Relaxed structures from a DFT study of these cases:
- a 2-atom Ni cluster on Rh(111)
- a single Ni adatom on Rh(111)
- a 3-atom Ni cluster on Rh(111)
- a 4-atom Ni cluster on Rh(111)
- a 5-atom Ni cluster on Rh(111)
- a 6-atom Ni cluster on Rh(111)

They can include metastable forms and reference structures, such as a clean host or a free molecule. Learned potentials proposed many of the starting structures, and made any amorphous part.

A slab (NiRh64, net moment 0.8 μB), relaxed in PBEsol with the first 32 atoms held:
65
Lattice="10.692 0 0 5.346 9.2596 0 0 0 25.047" pbc="T T F"
Rh 1.336 0.772 1.996
Rh 4.01 0.772 1.996
Rh 6.682 0.772 1.996
Rh 9.356 0.772 1.996
Rh 2.673 3.087 1.996
Rh 5.346 3.087 1.996
Rh 8.019 3.087 1.996
Rh 10.692 3.087 1.996
Rh 4.01 5.401 1.996
Rh 6.682 5.401 1.996
Rh 9.356 5.401 1.996
Rh 12.028 5.401 1.996
Rh 5.346 7.716 1.996
Rh 8.019 7.716 1.996
Rh 10.692 7.716 1.996
Rh 13.365 7.716 1.996
Rh 2.673 1.543 4.178
Rh 5.346 1.543 4.178
Rh 8.019 1.543 4.178
Rh 10.692 1.543 4.178
Rh 4.01 3.858 4.178
Rh 6.682 3.858 4.178
Rh 9.356 3.858 4.178
Rh 12.028 3.858 4.178
Rh 5.346 6.173 4.178
Rh 8.019 6.173 4.178
Rh 10.692 6.173 4.178
Rh 13.365 6.173 4.178
Rh 6.682 8.488 4.178
Rh 9.356 8.488 4.178
Rh 12.028 8.488 4.178
Rh 14.702 8.488 4.178
Rh 2.675 0 6.323
Rh 5.347 0 6.32
Rh 8.019 0 6.323
Rh 1.342 2.318 6.324
Rh 4.013 2.319 6.328
Rh 6.681 2.319 6.328
Rh 9.352 2.318 6.324
Rh 2.678 4.63 6.328
Rh 5.347 4.63 6.33
Rh 8.015 4.63 6.328
Rh 10.693 4.631 6.323
Rh 4.013 6.941 6.328
Rh 6.681 6.941 6.328
Rh 9.356 6.945 6.32
Rh 12.029 6.945 6.32
Rh 5.347 9.255 6.324
Rh 1.335 0.773 8.47
Rh 4.007 0.767 8.473
Rh 6.687 0.767 8.472
Rh 9.359 0.774 8.47
Rh 5.347 3.032 8.492
Rh 2.67 3.085 8.481
Rh 8.024 3.085 8.481
Rh 10.693 3.084 8.47
Rh 3.962 5.43 8.492
Rh 6.732 5.43 8.493
Rh 9.363 5.401 8.472
Rh 12.023 5.402 8.473
Rh 5.347 7.721 8.481
Rh 8.023 7.723 8.472
Rh 10.693 7.717 8.469
Rh 13.363 7.723 8.472
Ni 5.346 4.631 10.251

A slab (NiRh64, net moment 0.4 μB), relaxed in PBEsol with the first 32 atoms held:
65
Lattice="10.692 0 0 5.346 9.2596 0 0 0 25.047" pbc="T T F"
Rh 1.336 0.772 1.996
Rh 4.01 0.772 1.996
Rh 6.682 0.772 1.996
Rh 9.356 0.772 1.996
Rh 2.673 3.087 1.996
Rh 5.346 3.087 1.996
Rh 8.019 3.087 1.996
Rh 10.692 3.087 1.996
Rh 4.01 5.401 1.996
Rh 6.682 5.401 1.996
Rh 9.356 5.401 1.996
Rh 12.028 5.401 1.996
Rh 5.346 7.716 1.996
Rh 8.019 7.716 1.996
Rh 10.692 7.716 1.996
Rh 13.365 7.716 1.996
Rh 2.673 1.543 4.178
Rh 5.346 1.543 4.178
Rh 8.019 1.543 4.178
Rh 10.692 1.543 4.178
Rh 4.01 3.858 4.178
Rh 6.682 3.858 4.178
Rh 9.356 3.858 4.178
Rh 12.028 3.858 4.178
Rh 5.346 6.173 4.178
Rh 8.019 6.173 4.178
Rh 10.692 6.173 4.178
Rh 13.365 6.173 4.178
Rh 6.682 8.488 4.178
Rh 9.356 8.488 4.178
Rh 12.028 8.488 4.178
Rh 14.702 8.488 4.178
Rh 8.021 0.001 6.323
Rh 1.337 2.315 6.32
Rh 4.012 2.315 6.32
Rh 6.688 2.317 6.325
Rh 9.354 2.317 6.325
Rh 2.675 4.632 6.32
Rh 5.354 4.634 6.331
Rh 8.021 4.631 6.324
Rh 10.687 4.634 6.331
Rh 4.014 6.948 6.325
Rh 6.685 6.945 6.325
Rh 9.356 6.945 6.325
Rh 12.028 6.948 6.325
Rh 5.347 9.257 6.325
Rh 8.021 9.253 6.331
Rh 10.695 9.257 6.325
Rh 1.338 0.775 8.47
Rh 4.011 0.775 8.47
Rh 6.685 0.772 8.471
Rh 9.357 0.772 8.47
Rh 2.675 3.087 8.466
Rh 5.345 3.086 8.47
Rh 8.021 3.083 8.485
Rh 10.696 3.086 8.47
Rh 4.009 5.401 8.47
Rh 6.655 5.385 8.498
Rh 9.387 5.385 8.499
Rh 12.033 5.401 8.47
Rh 5.344 7.719 8.485
Rh 10.697 7.719 8.485
Rh 13.367 7.718 8.47
Rh 8.021 7.751 8.499
Ni 8.02 6.173 10.287

A slab (NiRh64, net moment 2.2 μB), relaxed in r2SCAN+rVV10 with the first 32 atoms held:
65
Lattice="10.7147 0 0 5.3573 9.2792 0 0 0 25.1" pbc="T T F"
Rh 1.339 0.774 2
Rh 4.019 0.774 2
Rh 6.696 0.774 2
Rh 9.376 0.774 2
Rh 2.679 3.093 2
Rh 5.357 3.093 2
Rh 8.036 3.093 2
Rh 10.715 3.093 2
Rh 4.019 5.412 2
Rh 6.696 5.412 2
Rh 9.376 5.412 2
Rh 12.054 5.412 2
Rh 5.357 7.732 2
Rh 8.036 7.732 2
Rh 10.715 7.732 2
Rh 13.393 7.732 2
Rh 2.679 1.546 4.187
Rh 5.357 1.546 4.187
Rh 8.036 1.546 4.187
Rh 10.715 1.546 4.187
Rh 4.019 3.866 4.187
Rh 6.696 3.866 4.187
Rh 9.376 3.866 4.187
Rh 12.054 3.866 4.187
Rh 5.357 6.186 4.187
Rh 8.036 6.186 4.187
Rh 10.715 6.186 4.187
Rh 13.393 6.186 4.187
Rh 6.696 8.506 4.187
Rh 9.376 8.506 4.187
Rh 12.054 8.506 4.187
Rh 14.733 8.506 4.187
Rh 2.678 -0.001 6.341
Rh 8.036 0 6.341
Rh 1.339 2.319 6.341
Rh 4.018 2.319 6.341
Rh 6.7 2.32 6.343
Rh 9.371 2.32 6.343
Rh 2.678 4.64 6.34
Rh 5.357 4.639 6.341
Rh 8.036 4.641 6.339
Rh 10.714 4.639 6.341
Rh 4.02 6.962 6.343
Rh 6.698 6.958 6.339
Rh 9.373 6.958 6.339
Rh 12.051 6.962 6.343
Rh 5.356 9.275 6.343
Rh 10.715 9.275 6.343
Rh 1.34 0.773 8.497
Rh 4.016 0.773 8.497
Rh 6.697 0.773 8.498
Rh 9.375 0.773 8.498
Rh 2.678 3.093 8.497
Rh 5.357 3.094 8.497
Rh 8.036 3.092 8.512
Rh 10.715 3.094 8.497
Rh 4.019 5.412 8.497
Rh 6.673 5.399 8.525
Rh 9.398 5.399 8.524
Rh 12.053 5.412 8.497
Rh 5.357 7.732 8.512
Rh 10.714 7.732 8.512
Rh 13.393 7.733 8.498
Rh 8.036 7.759 8.524
Ni 8.035 6.186 10.365

A slab (NiRh64, net moment 1.2 μB), relaxed in RPBE with the first 32 atoms held:
65
Lattice="10.9002 0 0 5.4501 9.4399 0 0 0 25.5347" pbc="T T F"
Rh 1.362 0.787 2.035
Rh 4.088 0.787 2.035
Rh 6.812 0.787 2.035
Rh 9.538 0.787 2.035
Rh 2.725 3.147 2.035
Rh 5.45 3.147 2.035
Rh 8.175 3.147 2.035
Rh 10.9 3.147 2.035
Rh 4.088 5.506 2.035
Rh 6.812 5.506 2.035
Rh 9.538 5.506 2.035
Rh 12.262 5.506 2.035
Rh 5.45 7.866 2.035
Rh 8.175 7.866 2.035
Rh 10.9 7.866 2.035
Rh 13.625 7.866 2.035
Rh 2.725 1.573 4.259
Rh 5.45 1.573 4.259
Rh 8.175 1.573 4.259
Rh 10.9 1.573 4.259
Rh 4.088 3.933 4.259
Rh 6.812 3.933 4.259
Rh 9.538 3.933 4.259
Rh 12.262 3.933 4.259
Rh 5.45 6.293 4.259
Rh 8.175 6.293 4.259
Rh 10.9 6.293 4.259
Rh 13.625 6.293 4.259
Rh 6.812 8.653 4.259
Rh 9.538 8.653 4.259
Rh 12.262 8.653 4.259
Rh 14.988 8.653 4.259
Rh 8.175 -0.001 6.44
Rh 1.361 2.359 6.438
Rh 4.088 2.359 6.438
Rh 6.816 2.361 6.442
Rh 9.534 2.361 6.442
Rh 2.725 4.721 6.438
Rh 5.456 4.723 6.448
Rh 8.175 4.722 6.443
Rh 10.893 4.723 6.448
Rh 4.09 7.082 6.442
Rh 6.814 7.078 6.443
Rh 9.535 7.078 6.443
Rh 12.259 7.082 6.442
Rh 5.449 9.436 6.442
Rh 8.175 9.432 6.448
Rh 10.9 9.436 6.442
Rh 1.362 0.788 8.631
Rh 4.087 0.788 8.631
Rh 6.813 0.786 8.631
Rh 9.537 0.786 8.631
Rh 2.725 3.146 8.626
Rh 5.448 3.145 8.631
Rh 8.175 3.141 8.644
Rh 10.902 3.145 8.631
Rh 4.085 5.505 8.631
Rh 12.264 5.505 8.631
Rh 5.445 7.869 8.644
Rh 10.904 7.869 8.644
Rh 13.625 7.867 8.631
Rh 6.785 5.491 8.667
Rh 9.564 5.491 8.667
Rh 8.175 7.897 8.667
Ni 8.175 6.293 10.517

A slab (Ni2Rh64, net moment 1.8 μB), relaxed in PBEsol with the first 32 atoms held:
66
Lattice="10.692 0 0 5.346 9.2596 0 0 0 25.047" pbc="T T F"
Rh 1.336 0.772 1.996
Rh 4.01 0.772 1.996
Rh 6.682 0.772 1.996
Rh 9.356 0.772 1.996
Rh 2.673 3.087 1.996
Rh 5.346 3.087 1.996
Rh 8.019 3.087 1.996
Rh 10.692 3.087 1.996
Rh 4.01 5.401 1.996
Rh 6.682 5.401 1.996
Rh 9.356 5.401 1.996
Rh 12.028 5.401 1.996
Rh 5.346 7.716 1.996
Rh 8.019 7.716 1.996
Rh 10.692 7.716 1.996
Rh 13.365 7.716 1.996
Rh 2.673 1.543 4.178
Rh 5.346 1.543 4.178
Rh 8.019 1.543 4.178
Rh 10.692 1.543 4.178
Rh 4.01 3.858 4.178
Rh 6.682 3.858 4.178
Rh 9.356 3.858 4.178
Rh 12.028 3.858 4.178
Rh 5.346 6.173 4.178
Rh 8.019 6.173 4.178
Rh 10.692 6.173 4.178
Rh 13.365 6.173 4.178
Rh 6.682 8.488 4.178
Rh 9.356 8.488 4.178
Rh 12.028 8.488 4.178
Rh 14.702 8.488 4.178
Rh 2.68 0.004 6.334
Rh 5.345 0.005 6.327
Rh 8.017 0 6.322
Rh 1.347 2.318 6.331
Rh 4.011 2.316 6.33
Rh 6.68 2.317 6.327
Rh 9.355 2.317 6.322
Rh 2.678 4.628 6.334
Rh 5.346 4.629 6.33
Rh 8.015 4.629 6.327
Rh 10.691 4.632 6.322
Rh 4.013 6.936 6.331
Rh 6.683 6.938 6.334
Rh 9.355 6.946 6.322
Rh 12.026 6.946 6.322
Rh 5.353 9.257 6.327
Rh 4.005 0.739 8.512
Rh 1.331 0.771 8.482
Rh 6.696 0.76 8.477
Rh 9.36 0.77 8.47
Rh 2.621 3.111 8.495
Rh 5.402 3.055 8.471
Rh 8.037 3.082 8.477
Rh 10.687 3.087 8.47
Rh 3.964 5.436 8.495
Rh 6.709 5.423 8.511
Rh 9.353 5.404 8.473
Rh 12.012 5.412 8.473
Rh 5.345 7.723 8.482
Rh 8.018 7.718 8.476
Rh 10.69 7.718 8.473
Rh 13.363 7.723 8.471
Ni 4.004 2.488 10.308
Ni 5.193 4.55 10.308

A slab (Ni2Rh64, net moment 1.4 μB), relaxed in PBEsol with the first 32 atoms held:
66
Lattice="10.692 0 0 5.346 9.2596 0 0 0 25.047" pbc="T T F"
Rh 1.336 0.772 1.996
Rh 4.01 0.772 1.996
Rh 6.682 0.772 1.996
Rh 9.356 0.772 1.996
Rh 2.673 3.087 1.996
Rh 5.346 3.087 1.996
Rh 8.019 3.087 1.996
Rh 10.692 3.087 1.996
Rh 4.01 5.401 1.996
Rh 6.682 5.401 1.996
Rh 9.356 5.401 1.996
Rh 12.028 5.401 1.996
Rh 5.346 7.716 1.996
Rh 8.019 7.716 1.996
Rh 10.692 7.716 1.996
Rh 13.365 7.716 1.996
Rh 2.673 1.543 4.178
Rh 5.346 1.543 4.178
Rh 8.019 1.543 4.178
Rh 10.692 1.543 4.178
Rh 4.01 3.858 4.178
Rh 6.682 3.858 4.178
Rh 9.356 3.858 4.178
Rh 12.028 3.858 4.178
Rh 5.346 6.173 4.178
Rh 8.019 6.173 4.178
Rh 10.692 6.173 4.178
Rh 13.365 6.173 4.178
Rh 6.682 8.488 4.178
Rh 9.356 8.488 4.178
Rh 12.028 8.488 4.178
Rh 14.702 8.488 4.178
Rh 1.338 2.314 6.321
Rh 4.013 2.313 6.322
Rh 6.684 2.314 6.327
Rh 9.355 2.313 6.322
Rh 2.678 4.635 6.328
Rh 5.35 4.635 6.333
Rh 8.018 4.635 6.333
Rh 10.69 4.635 6.328
Rh 4.016 6.947 6.332
Rh 6.684 6.948 6.319
Rh 9.353 6.947 6.332
Rh 12.03 6.948 6.328
Rh 5.347 9.251 6.331
Rh 8.021 9.25 6.331
Rh 10.695 9.255 6.326
Rh 13.365 9.255 6.326
Rh 1.338 0.779 8.469
Rh 4.01 0.77 8.469
Rh 6.684 0.767 8.472
Rh 9.358 0.769 8.47
Rh 2.674 3.087 8.467
Rh 5.34 3.068 8.479
Rh 8.029 3.068 8.479
Rh 10.695 3.087 8.467
Rh 6.684 5.34 8.48
Rh 3.997 5.387 8.513
Rh 9.372 5.387 8.513
Rh 12.03 5.399 8.472
Rh 5.341 7.749 8.506
Rh 8.028 7.749 8.506
Rh 10.698 7.714 8.485
Rh 13.363 7.714 8.485
Ni 5.492 6.255 10.336
Ni 7.877 6.256 10.336

A slab (Ni2Rh64, net moment 1.8 μB), relaxed in r2SCAN+rVV10 with the first 32 atoms held:
66
Lattice="10.7147 0 0 5.3573 9.2792 0 0 0 25.1" pbc="T T F"
Rh 1.339 0.774 2
Rh 4.019 0.774 2
Rh 6.696 0.774 2
Rh 9.376 0.774 2
Rh 2.679 3.093 2
Rh 5.357 3.093 2
Rh 8.036 3.093 2
Rh 10.715 3.093 2
Rh 4.019 5.412 2
Rh 6.696 5.412 2
Rh 9.376 5.412 2
Rh 12.054 5.412 2
Rh 5.357 7.732 2
Rh 8.036 7.732 2
Rh 10.715 7.732 2
Rh 13.393 7.732 2
Rh 2.679 1.546 4.187
Rh 5.357 1.546 4.187
Rh 8.036 1.546 4.187
Rh 10.715 1.546 4.187
Rh 4.019 3.866 4.187
Rh 6.696 3.866 4.187
Rh 9.376 3.866 4.187
Rh 12.054 3.866 4.187
Rh 5.357 6.186 4.187
Rh 8.036 6.186 4.187
Rh 10.715 6.186 4.187
Rh 13.393 6.186 4.187
Rh 6.696 8.506 4.187
Rh 9.376 8.506 4.187
Rh 12.054 8.506 4.187
Rh 14.733 8.506 4.187
Rh 1.339 2.32 6.342
Rh 4.018 2.318 6.341
Rh 6.696 2.318 6.344
Rh 9.375 2.318 6.341
Rh 2.681 4.643 6.344
Rh 5.36 4.643 6.341
Rh 8.033 4.643 6.341
Rh 10.712 4.643 6.344
Rh 6.696 6.965 6.335
Rh 5.36 9.276 6.332
Rh 8.033 9.276 6.332
Rh 10.713 9.273 6.343
Rh 13.394 9.273 6.343
Rh 4.026 6.96 6.352
Rh 9.366 6.96 6.353
Rh 12.054 6.96 6.35
Rh 1.339 0.771 8.494
Rh 4.015 0.765 8.496
Rh 6.696 0.764 8.5
Rh 9.378 0.765 8.496
Rh 2.678 3.09 8.5
Rh 5.35 3.07 8.504
Rh 8.043 3.07 8.504
Rh 10.715 3.09 8.5
Rh 4.016 5.393 8.545
Rh 6.696 5.354 8.5
Rh 9.377 5.393 8.545
Rh 12.054 5.408 8.504
Rh 10.719 7.726 8.516
Rh 13.389 7.726 8.516
Rh 5.347 7.761 8.543
Rh 8.045 7.761 8.543
Ni 5.506 6.271 10.416
Ni 7.886 6.271 10.416

A slab (Ni2Rh64, net moment 2.3 μB), relaxed in RPBE with the first 32 atoms held:
66
Lattice="10.9002 0 0 5.4501 9.4399 0 0 0 25.5347" pbc="T T F"
Rh 1.362 0.787 2.035
Rh 4.088 0.787 2.035
Rh 6.812 0.787 2.035
Rh 9.538 0.787 2.035
Rh 2.725 3.147 2.035
Rh 5.45 3.147 2.035
Rh 8.175 3.147 2.035
Rh 10.9 3.147 2.035
Rh 4.088 5.506 2.035
Rh 6.812 5.506 2.035
Rh 9.538 5.506 2.035
Rh 12.262 5.506 2.035
Rh 5.45 7.866 2.035
Rh 8.175 7.866 2.035
Rh 10.9 7.866 2.035
Rh 13.625 7.866 2.035
Rh 2.725 1.573 4.259
Rh 5.45 1.573 4.259
Rh 8.175 1.573 4.259
Rh 10.9 1.573 4.259
Rh 4.088 3.933 4.259
Rh 6.812 3.933 4.259
Rh 9.538 3.933 4.259
Rh 12.262 3.933 4.259
Rh 5.45 6.293 4.259
Rh 8.175 6.293 4.259
Rh 10.9 6.293 4.259
Rh 13.625 6.293 4.259
Rh 6.812 8.653 4.259
Rh 9.538 8.653 4.259
Rh 12.262 8.653 4.259
Rh 14.988 8.653 4.259
Rh 1.362 2.358 6.438
Rh 4.089 2.357 6.439
Rh 6.812 2.359 6.444
Rh 9.536 2.357 6.439
Rh 2.729 4.725 6.447
Rh 10.896 4.725 6.447
Rh 4.093 7.081 6.45
Rh 6.812 7.082 6.436
Rh 9.531 7.081 6.45
Rh 12.262 7.082 6.445
Rh 5.45 9.429 6.448
Rh 8.174 9.429 6.448
Rh 10.9 9.434 6.442
Rh 13.624 9.434 6.442
Rh 5.454 4.725 6.452
Rh 8.17 4.725 6.451
Rh 1.362 0.791 8.629
Rh 4.086 0.782 8.63
Rh 6.812 0.78 8.632
Rh 9.539 0.782 8.63
Rh 2.723 3.145 8.628
Rh 5.442 3.125 8.638
Rh 8.182 3.126 8.638
Rh 10.901 3.145 8.628
Rh 12.262 5.503 8.633
Rh 10.905 7.862 8.645
Rh 13.62 7.862 8.645
Rh 6.812 5.448 8.654
Rh 4.075 5.489 8.678
Rh 9.55 5.489 8.678
Rh 5.442 7.896 8.673
Rh 8.183 7.896 8.673
Ni 5.595 6.384 10.569
Ni 8.029 6.384 10.569

A slab (Ni3Rh64, net moment 2.8 μB), relaxed in PBEsol with the first 32 atoms held:
67
Lattice="10.692 0 0 5.346 9.2596 0 0 0 25.047" pbc="T T F"
Rh 1.336 0.772 1.996
Rh 4.01 0.772 1.996
Rh 6.682 0.772 1.996
Rh 9.356 0.772 1.996
Rh 2.673 3.087 1.996
Rh 5.346 3.087 1.996
Rh 8.019 3.087 1.996
Rh 10.692 3.087 1.996
Rh 4.01 5.401 1.996
Rh 6.682 5.401 1.996
Rh 9.356 5.401 1.996
Rh 12.028 5.401 1.996
Rh 5.346 7.716 1.996
Rh 8.019 7.716 1.996
Rh 10.692 7.716 1.996
Rh 13.365 7.716 1.996
Rh 2.673 1.543 4.178
Rh 5.346 1.543 4.178
Rh 8.019 1.543 4.178
Rh 10.692 1.543 4.178
Rh 4.01 3.858 4.178
Rh 6.682 3.858 4.178
Rh 9.356 3.858 4.178
Rh 12.028 3.858 4.178
Rh 5.346 6.173 4.178
Rh 8.019 6.173 4.178
Rh 10.692 6.173 4.178
Rh 13.365 6.173 4.178
Rh 6.682 8.488 4.178
Rh 9.356 8.488 4.178
Rh 12.028 8.488 4.178
Rh 14.702 8.488 4.178
Rh 5.347 0.001 6.324
Rh 1.343 2.313 6.324
Rh 4.014 2.318 6.331
Rh 6.681 2.318 6.331
Rh 9.352 2.313 6.324
Rh 2.681 4.634 6.33
Rh 5.347 4.632 6.334
Rh 8.013 4.634 6.329
Rh 10.693 4.636 6.324
Rh 4.012 6.944 6.334
Rh 6.683 6.945 6.334
Rh 9.353 6.947 6.331
Rh 12.034 6.947 6.331
Rh 5.347 9.252 6.329
Rh 8.02 9.256 6.331
Rh 13.367 9.256 6.331
Rh 1.34 0.786 8.478
Rh 4.013 0.772 8.479
Rh 6.683 0.771 8.48
Rh 9.355 0.786 8.479
Rh 5.348 3.048 8.519
Rh 2.664 3.078 8.479
Rh 8.032 3.078 8.479
Rh 10.694 3.087 8.469
Rh 3.96 5.373 8.477
Rh 6.736 5.373 8.477
Rh 9.37 5.397 8.478
Rh 12.017 5.397 8.479
Rh 8.054 7.736 8.52
Rh 10.694 7.719 8.479
Rh 13.333 7.737 8.519
Rh 5.348 7.776 8.477
Ni 5.347 4.784 10.345
Ni 4.144 6.868 10.345
Ni 6.549 6.867 10.346

A slab (Ni3Rh64, net moment 2.1 μB), relaxed in PBEsol with the first 32 atoms held:
67
Lattice="10.692 0 0 5.346 9.2596 0 0 0 25.047" pbc="T T F"
Rh 1.336 0.772 1.996
Rh 4.01 0.772 1.996
Rh 6.682 0.772 1.996
Rh 9.356 0.772 1.996
Rh 2.673 3.087 1.996
Rh 5.346 3.087 1.996
Rh 8.019 3.087 1.996
Rh 10.692 3.087 1.996
Rh 4.01 5.401 1.996
Rh 6.682 5.401 1.996
Rh 9.356 5.401 1.996
Rh 12.028 5.401 1.996
Rh 5.346 7.716 1.996
Rh 8.019 7.716 1.996
Rh 10.692 7.716 1.996
Rh 13.365 7.716 1.996
Rh 2.673 1.543 4.178
Rh 5.346 1.543 4.178
Rh 8.019 1.543 4.178
Rh 10.692 1.543 4.178
Rh 4.01 3.858 4.178
Rh 6.682 3.858 4.178
Rh 9.356 3.858 4.178
Rh 12.028 3.858 4.178
Rh 5.346 6.173 4.178
Rh 8.019 6.173 4.178
Rh 10.692 6.173 4.178
Rh 13.365 6.173 4.178
Rh 6.682 8.488 4.178
Rh 9.356 8.488 4.178
Rh 12.028 8.488 4.178
Rh 14.702 8.488 4.178
Rh 5.347 0.001 6.329
Rh 8.021 0.001 6.329
Rh 1.338 2.314 6.323
Rh 4.014 2.313 6.324
Rh 6.684 2.316 6.329
Rh 9.354 2.314 6.324
Rh 2.675 4.631 6.323
Rh 5.352 4.636 6.338
Rh 8.016 4.636 6.337
Rh 10.692 4.631 6.323
Rh 4.018 6.946 6.338
Rh 6.684 6.945 6.316
Rh 9.35 6.947 6.337
Rh 12.03 6.949 6.324
Rh 5.35 9.254 6.338
Rh 8.018 9.254 6.337
Rh 1.338 0.79 8.516
Rh 4.016 0.783 8.482
Rh 6.684 0.773 8.475
Rh 9.352 0.783 8.482
Rh 2.673 3.089 8.469
Rh 5.341 3.077 8.482
Rh 8.028 3.077 8.482
Rh 10.696 3.089 8.47
Rh 6.685 5.349 8.493
Rh 3.996 5.394 8.517
Rh 9.373 5.393 8.516
Rh 12.031 5.4 8.469
Rh 5.302 7.744 8.493
Rh 8.067 7.744 8.493
Rh 10.706 7.716 8.482
Rh 13.355 7.716 8.482
Ni 5.484 6.252 10.373
Ni 7.886 6.252 10.373
Ni 6.685 8.333 10.373

A slab (Ni3Rh64, net moment 5.3 μB), relaxed in r2SCAN+rVV10 with the first 32 atoms held:
67
Lattice="10.7147 0 0 5.3573 9.2792 0 0 0 25.1" pbc="T T F"
Rh 1.339 0.774 2
Rh 4.019 0.774 2
Rh 6.696 0.774 2
Rh 9.376 0.774 2
Rh 2.679 3.093 2
Rh 5.357 3.093 2
Rh 8.036 3.093 2
Rh 10.715 3.093 2
Rh 4.019 5.412 2
Rh 6.696 5.412 2
Rh 9.376 5.412 2
Rh 12.054 5.412 2
Rh 5.357 7.732 2
Rh 8.036 7.732 2
Rh 10.715 7.732 2
Rh 13.393 7.732 2
Rh 2.679 1.546 4.187
Rh 5.357 1.546 4.187
Rh 8.036 1.546 4.187
Rh 10.715 1.546 4.187
Rh 4.019 3.866 4.187
Rh 6.696 3.866 4.187
Rh 9.376 3.866 4.187
Rh 12.054 3.866 4.187
Rh 5.357 6.186 4.187
Rh 8.036 6.186 4.187
Rh 10.715 6.186 4.187
Rh 13.393 6.186 4.187
Rh 6.696 8.506 4.187
Rh 9.376 8.506 4.187
Rh 12.054 8.506 4.187
Rh 14.733 8.506 4.187
Rh 4.02 2.318 6.345
Rh 6.696 2.321 6.345
Rh 9.372 2.318 6.345
Rh 12.054 2.323 6.339
Rh 5.356 4.643 6.347
Rh 8.037 4.643 6.347
Rh 10.717 4.638 6.339
Rh 13.39 4.638 6.338
Rh 4.021 6.956 6.347
Rh 6.696 6.959 6.327
Rh 9.372 6.956 6.347
Rh 12.054 6.962 6.345
Rh 5.361 9.278 6.348
Rh 8.032 9.278 6.347
Rh 10.713 9.278 6.346
Rh 13.394 9.278 6.345
Rh 1.339 0.788 8.535
Rh 4.019 0.779 8.508
Rh 6.696 0.773 8.5
Rh 9.374 0.779 8.508
Rh 2.678 3.093 8.499
Rh 5.352 3.088 8.508
Rh 8.041 3.088 8.508
Rh 10.714 3.093 8.499
Rh 4.005 5.405 8.534
Rh 6.696 5.372 8.531
Rh 9.388 5.405 8.535
Rh 12.054 5.413 8.499
Rh 10.72 7.73 8.508
Rh 13.387 7.73 8.508
Rh 5.322 7.752 8.531
Rh 8.07 7.753 8.531
Ni 5.465 6.248 10.441
Ni 7.928 6.248 10.442
Ni 6.696 8.381 10.442

A slab (Ni3Rh64, net moment 3.3 μB), relaxed in RPBE with the first 32 atoms held:
67
Lattice="10.9002 0 0 5.4501 9.4399 0 0 0 25.5347" pbc="T T F"
Rh 1.362 0.787 2.035
Rh 4.088 0.787 2.035
Rh 6.812 0.787 2.035
Rh 9.538 0.787 2.035
Rh 2.725 3.147 2.035
Rh 5.45 3.147 2.035
Rh 8.175 3.147 2.035
Rh 10.9 3.147 2.035
Rh 4.088 5.506 2.035
Rh 6.812 5.506 2.035
Rh 9.538 5.506 2.035
Rh 12.262 5.506 2.035
Rh 5.45 7.866 2.035
Rh 8.175 7.866 2.035
Rh 10.9 7.866 2.035
Rh 13.625 7.866 2.035
Rh 2.725 1.573 4.259
Rh 5.45 1.573 4.259
Rh 8.175 1.573 4.259
Rh 10.9 1.573 4.259
Rh 4.088 3.933 4.259
Rh 6.812 3.933 4.259
Rh 9.538 3.933 4.259
Rh 12.262 3.933 4.259
Rh 5.45 6.293 4.259
Rh 8.175 6.293 4.259
Rh 10.9 6.293 4.259
Rh 13.625 6.293 4.259
Rh 6.812 8.653 4.259
Rh 9.538 8.653 4.259
Rh 12.262 8.653 4.259
Rh 14.988 8.653 4.259
Rh 1.362 2.359 6.441
Rh 4.09 2.358 6.441
Rh 6.812 2.361 6.445
Rh 9.534 2.358 6.441
Rh 2.725 4.72 6.441
Rh 10.899 4.72 6.442
Rh 6.812 7.08 6.431
Rh 12.262 7.082 6.441
Rh 10.898 9.439 6.446
Rh 13.626 9.438 6.445
Rh 5.455 4.727 6.455
Rh 8.17 4.727 6.455
Rh 4.096 7.08 6.455
Rh 9.528 7.08 6.455
Rh 5.453 9.431 6.456
Rh 8.171 9.431 6.455
Rh 4.093 0.797 8.641
Rh 6.812 0.786 8.634
Rh 9.532 0.797 8.641
Rh 2.724 3.147 8.63
Rh 5.443 3.136 8.641
Rh 8.181 3.136 8.641
Rh 10.901 3.147 8.63
Rh 12.262 5.505 8.63
Rh 10.912 7.866 8.641
Rh 13.613 7.866 8.641
Rh 1.362 0.804 8.681
Rh 4.071 5.497 8.681
Rh 6.812 5.457 8.665
Rh 9.553 5.497 8.681
Rh 5.407 7.891 8.665
Rh 8.218 7.891 8.665
Ni 5.586 6.371 10.609
Ni 8.039 6.371 10.609
Ni 6.812 8.496 10.609
